Relaxed structures: Pna21 BiInO3(010) on Pnma LaInO3(001)

1 cell of BiInO3(010) on 1 of LaInO3(001), with [100] along [100]; the film is strained by −0.5% and −1.1% in the plane and +0.9% along its normal. The learned potential PET-MAD placed the film on the substrate, for up to three pairs of terminations. DFT then relaxed up to 6 Å on each side of the interface, with the rest of the substrate held and the rest of the film rigid, and the same atoms of each slab alone.

The interface (14 Bi, 28 In, 14 La and 84 O atoms), relaxed in r2SCAN+rVV10:
140
Lattice="5.9405 0 0 0 8.2268 0 0 0 51.84" pbc="T T F"
O 2 0.188 6.598
O 1.998 3.937 6.594
O 0.218 6.17 7.049
La 2.643 6.176 7.349
La 3.077 2.068 7.376
In 0.108 4.127 7.5
In 0.109 8.217 7.502
O 5.572 2.055 7.769
O 4.167 4.569 8.514
O 4.176 7.763 8.522
O 1.103 4.466 9.358
O 1.112 7.859 9.355
O 2.683 2.055 9.646
La 5.608 6.168 10.17
In 2.987 4.122 10.294
In 2.99 8.218 10.294
La 0.331 2.059 10.41
O 3.254 6.169 10.941
O 4.741 0.528 11.441
O 4.739 3.587 11.441
O 1.791 0.496 12.043
O 1.791 3.617 12.043
O 0.27 6.17 12.509
La 3.288 2.057 13.074
In 0 0 13.163
In 0 4.113 13.163
La 2.652 6.17 13.253
O 5.67 2.057 13.818
O 4.149 4.61 14.284
O 4.149 7.731 14.284
O 1.179 4.61 14.905
O 1.179 7.731 14.905
O 2.7 2.057 15.371
La 5.622 6.17 15.936
In 2.97 0 16.025
In 2.97 4.113 16.025
La 0.318 2.057 16.114
O 3.241 6.17 16.679
O 4.761 0.496 17.146
O 4.761 3.617 17.146
O 1.791 0.496 17.766
O 1.791 3.617 17.766
O 0.27 6.17 18.233
La 3.288 2.057 18.797
In 0 0 18.887
In 0 4.113 18.887
La 2.652 6.17 18.976
O 5.67 2.057 19.541
O 4.149 4.61 20.007
O 4.149 7.731 20.007
O 1.183 4.611 20.613
O 1.177 7.735 20.624
O 2.704 2.052 21.105
La 5.617 6.165 21.642
In 2.967 0.002 21.748
In 2.96 4.107 21.742
La 0.312 2.047 21.845
O 3.231 6.17 22.373
O 4.756 0.487 22.878
O 4.753 3.616 22.851
O 1.76 0.479 23.483
O 1.741 3.62 23.464
O 0.26 6.15 23.964
La 3.275 2.068 24.492
In 5.894 4.141 24.616
In 5.934 8.198 24.631
La 2.657 6.148 24.657
O 5.689 2.046 25.26
O 3.975 4.421 25.568
O 4.109 7.743 25.659
O 1.257 7.597 26.316
O 1.071 4.296 26.473
O 2.721 2.011 26.818
Bi 0.397 2.282 27.387
In 3.004 0.024 27.456
In 3.038 4.091 27.457
Bi 5.635 6.389 27.457
O 3.278 6.133 28.086
O 5.018 0.134 28.338
O 4.797 3.51 28.53
O 1.809 3.505 29.175
O 2.039 0.115 29.371
O 0.312 6.128 29.58
Bi 2.677 6.384 30.244
In 0.044 0.019 30.252
Bi 3.356 2.271 30.273
In 0.05 4.123 30.254
O 5.711 2.014 30.919
O 4 4.225 31.167
O 4.24 7.59 31.359
O 1.27 7.606 31.969
O 1.019 4.223 32.167
O 2.741 2.006 32.421
In 3.015 0.006 33.081
Bi 0.381 2.279 33.069
In 3.015 4.119 33.075
Bi 5.646 6.393 33.087
O 3.289 6.119 33.737
O 5.01 0.111 33.989
O 4.762 3.492 34.185
O 1.788 3.49 34.801
O 2.039 0.111 35.001
O 0.319 6.119 35.253
In 0.045 0.006 35.909
Bi 3.352 2.279 35.921
In 0.043 4.12 35.914
Bi 2.675 6.391 35.904
O 5.709 2.007 36.567
O 3.988 4.226 36.82
O 4.241 7.604 37.02
O 1.27 7.606 37.635
O 1.019 4.223 37.833
O 2.741 2.006 38.087
In 3.015 0.006 38.747
Bi 0.381 2.279 38.735
In 3.015 4.119 38.741
Bi 5.646 6.393 38.753
O 3.289 6.119 39.402
O 5.01 0.111 39.655
O 4.762 3.492 39.851
O 1.724 3.479 40.465
O 2.026 0.15 40.662
O 0.357 6.104 40.86
Bi 3.3 2.252 41.493
Bi 2.631 6.295 41.522
In 0.052 0.055 41.582
In 5.935 4.13 41.642
O 3.859 4.292 42.271
O 5.584 2.036 42.418
O 4.376 7.404 42.672
O 1.128 7.657 43.324
O 2.555 2.056 43.546
O 0.868 4.456 43.567
In 2.934 0.065 44.146
In 2.868 4.224 44.189
Bi 5.919 2.279 44.601
Bi 5.444 6.573 44.56
O 3.244 6.242 44.781
O 4.773 0.396 45.112
O 4.481 3.584 45.25

The strained slab of Pna21 BiInO3(010) alone (14 Bi, 14 In and 42 O atoms), relaxed in r2SCAN+rVV10:
70
Lattice="5.9405 0 0 0 8.2268 0 0 0 32" pbc="T T F"
O 1.556 7.68 6.659
O 1.256 4.501 6.805
O 2.78 2.128 7.118
Bi 0.117 6.384 7.318
Bi 0.59 2.463 7.356
In 3.156 0.111 7.726
In 3.099 4.173 7.771
O 5.154 0.33 8.354
O 3.466 6.166 8.36
O 4.912 3.547 8.584
O 1.665 3.293 9.241
O 0.442 6.144 9.491
O 2.165 0.175 9.63
In 0.101 0.015 10.268
In 0.041 4.163 10.329
Bi 3.403 2.178 10.404
Bi 2.741 6.366 10.413
O 5.676 1.991 11.046
O 4.003 4.255 11.244
O 4.305 7.594 11.437
O 1.27 7.603 12.058
O 1.02 4.22 12.256
O 2.742 2.003 12.509
In 3.016 0.003 13.169
Bi 0.382 2.276 13.158
In 3.016 4.117 13.164
Bi 5.647 6.39 13.175
O 3.29 6.117 13.825
O 5.011 0.108 14.077
O 4.763 3.49 14.273
O 1.789 3.488 14.889
O 2.04 0.108 15.089
O 0.32 6.116 15.342
In 0.046 0.003 15.997
Bi 3.353 2.276 16.009
In 0.044 4.117 16.002
Bi 2.676 6.389 15.992
O 5.71 2.004 16.655
O 3.989 4.223 16.909
O 4.242 7.601 17.109
O 1.27 7.603 17.723
O 1.02 4.22 17.922
O 2.742 2.003 18.175
In 3.016 0.003 18.835
Bi 0.382 2.276 18.823
In 3.016 4.117 18.83
Bi 5.647 6.39 18.841
O 3.29 6.117 19.491
O 5.011 0.108 19.743
O 4.763 3.49 19.939
O 1.725 3.476 20.553
O 2.027 0.147 20.75
O 0.358 6.101 20.949
Bi 3.301 2.249 21.581
Bi 2.632 6.293 21.61
In 0.053 0.052 21.671
In 5.936 4.127 21.731
O 3.86 4.289 22.36
O 5.585 2.033 22.507
O 4.377 7.401 22.76
O 1.129 7.654 23.412
O 2.556 2.054 23.634
O 0.869 4.454 23.655
In 2.936 0.062 24.235
In 2.869 4.221 24.277
Bi 5.445 6.57 24.648
Bi 5.92 2.276 24.689
O 3.245 6.239 24.869
O 4.774 0.394 25.2
O 4.482 3.581 25.338
